Relaxed structures: Pnma YScO3(100) on F-43m ZnS(110)

1 cell of YScO3(100) on 2 of ZnS(110), with [001] along [001]; the film is strained by −0.9% and −3.7% in the plane and +1.8% along its normal. The learned potential PET-MAD placed the film on the substrate, for up to three pairs of terminations. DFT then relaxed up to 6 Å on each side of the interface, with the rest of the substrate held and the rest of the film rigid, and the same atoms of each slab alone.

The interface (42 O, 20 S, 14 Sc, 14 Y and 20 Zn atoms), relaxed in r2SCAN+rVV10:
110
Lattice="0 5.3705 0 -7.595 0 0 0 0 51.2" pbc="T T F"
S -3.799 4.121 6.529
S -0.002 4.121 6.529
Zn -5.699 3.067 7.095
Zn -1.902 3.067 7.095
Zn -7.593 5.366 8.47
Zn -3.796 5.366 8.47
S -5.695 1.343 8.571
S -1.898 1.343 8.571
S -7.594 4.047 10.428
S -3.796 4.047 10.428
Zn -5.695 2.696 10.477
Zn -1.898 2.696 10.477
Zn -3.798 0 12.348
Zn 0 0 12.348
S -5.696 1.343 12.348
S -1.899 1.343 12.348
Zn -5.696 2.685 14.247
Zn -1.899 2.685 14.247
S -3.798 4.028 14.247
S 0 4.028 14.247
Zn -3.798 0 16.146
Zn 0 0 16.146
S -5.696 1.343 16.146
S -1.899 1.343 16.146
Zn -5.696 2.685 18.044
Zn -1.899 2.685 18.044
S -3.798 4.028 18.044
S 0 4.028 18.044
Zn -7.579 0 19.944
Zn -3.816 0 19.944
S -1.9 1.317 19.896
S -5.698 1.36 19.977
Zn -1.901 2.7 21.742
S -7.579 4.026 21.847
S -3.818 4.026 21.847
Zn -5.699 2.669 21.905
S -1.901 1.482 23.638
Zn -3.654 0.038 23.676
Zn -0.146 0.038 23.677
S -5.698 1.397 23.915
O -3.591 4.628 25.5
O -0.204 4.628 25.501
Y -5.694 0.007 26.261
Sc -3.727 2.81 26.431
Sc -0.066 2.81 26.43
O -1.896 2.118 26.459
Y -1.898 0.021 26.84
O -5.694 3.301 26.76
O -7.108 1.119 27.584
O -4.28 1.119 27.584
O -3.34 3.773 28.215
O -0.452 3.772 28.216
Y -5.695 2.638 28.925
O -1.896 0.739 29.037
Sc -3.792 0.076 29.354
Sc -0.001 0.076 29.35
O -5.694 4.738 29.642
Y -1.897 2.831 29.703
O -4.283 1.754 30.45
O -7.108 1.753 30.45
O -3.301 4.436 31.126
O -0.478 4.435 31.128
Y -5.701 0.148 31.829
O -1.9 2.041 31.893
Sc -7.594 2.745 32.233
Sc -3.797 2.747 32.233
O -5.694 3.448 32.574
Y -1.891 5.344 32.634
O -7.114 1.054 33.335
O -4.291 1.057 33.338
O -3.316 3.74 34.038
O -0.494 3.739 34.036
Y -5.689 2.656 34.74
O -1.895 0.762 34.8
Sc -7.592 0.059 35.139
Sc -3.796 0.059 35.139
Y -1.904 2.833 35.543
O -5.696 4.726 35.48
O -7.095 1.747 36.249
O -4.275 1.751 36.244
O -3.301 4.436 36.941
O -0.478 4.435 36.944
Y -5.701 0.148 37.644
O -1.9 2.041 37.708
Sc -7.594 2.745 38.049
Sc -3.797 2.747 38.048
O -5.694 3.448 38.389
Y -1.891 5.344 38.449
O -7.114 1.054 39.15
O -4.291 1.057 39.153
O -3.302 3.748 39.815
O -0.492 3.747 39.815
Y -5.696 2.646 40.526
O -1.899 0.747 40.675
Sc -3.815 0.028 40.948
Sc -7.578 0.028 40.952
O -5.696 4.696 41.32
Y -1.899 2.874 41.365
O -7.121 1.75 42.014
O -4.27 1.75 42.016
O -3.306 4.337 42.678
O -0.492 4.336 42.677
Y -5.695 5.369 43.58
O -1.898 2.263 43.652
Sc -7.472 2.588 43.79
Sc -3.919 2.589 43.79
Y -1.899 0.137 44.025
O -5.695 3.36 44.295
O -7.446 0.791 44.672
O -3.945 0.793 44.675

The strained slab of Pnma YScO3(100) alone (42 O, 14 Sc and 14 Y atoms), relaxed in r2SCAN+rVV10:
70
Lattice="0 5.3705 0 -7.595 0 0 0 0 33.6" pbc="T T F"
O -3.643 4.696 7.266
O -0.15 4.697 7.266
O -1.897 2.129 7.643
Y -5.694 5.355 7.902
Sc -3.671 2.903 8.146
Sc -0.123 2.903 8.145
O -5.694 3.219 8.27
Y -1.897 0.122 8.363
O -7.105 1.157 9.252
O -4.283 1.157 9.252
O -3.326 3.743 9.925
O -0.469 3.743 9.924
O -1.897 0.798 10.619
Y -5.694 2.622 10.566
Sc -3.779 0.096 10.987
Sc -0.014 0.096 10.984
O -5.694 4.748 11.25
Y -1.897 2.849 11.418
O -7.103 1.749 12.117
O -4.289 1.75 12.117
O -3.301 4.44 12.785
O -0.479 4.439 12.788
Y -5.701 0.152 13.488
O -1.9 2.046 13.552
Sc -7.594 2.75 13.893
Sc -3.797 2.751 13.893
O -5.694 3.453 14.233
Y -1.891 5.349 14.293
O -7.114 1.058 14.994
O -4.291 1.061 14.997
O -3.317 3.744 15.697
O -0.494 3.744 15.695
Y -5.689 2.661 16.399
O -1.895 0.766 16.459
Sc -7.592 0.063 16.798
Sc -3.796 0.064 16.799
O -5.697 4.73 17.139
Y -1.904 2.838 17.202
O -7.095 1.752 17.908
O -4.276 1.755 17.903
O -3.301 4.44 18.6
O -0.479 4.439 18.603
Y -5.701 0.152 19.304
O -1.9 2.046 19.367
Sc -7.594 2.75 19.708
Sc -3.797 2.751 19.708
O -5.694 3.453 20.048
Y -1.891 5.349 20.108
O -7.114 1.058 20.809
O -4.291 1.061 20.812
O -3.302 3.752 21.474
O -0.492 3.752 21.475
Y -5.696 2.65 22.186
O -1.9 0.751 22.334
Sc -7.578 0.032 22.611
Sc -3.815 0.033 22.607
Y -1.899 2.879 23.024
O -5.697 4.701 22.98
O -7.121 1.755 23.674
O -4.271 1.754 23.675
O -3.307 4.341 24.337
O -0.492 4.34 24.336
Y -5.695 0.003 25.239
O -1.898 2.268 25.311
Sc -7.472 2.592 25.449
Sc -3.919 2.593 25.449
Y -1.899 0.141 25.684
O -5.695 3.364 25.954
O -7.446 0.796 26.331
O -3.946 0.798 26.334
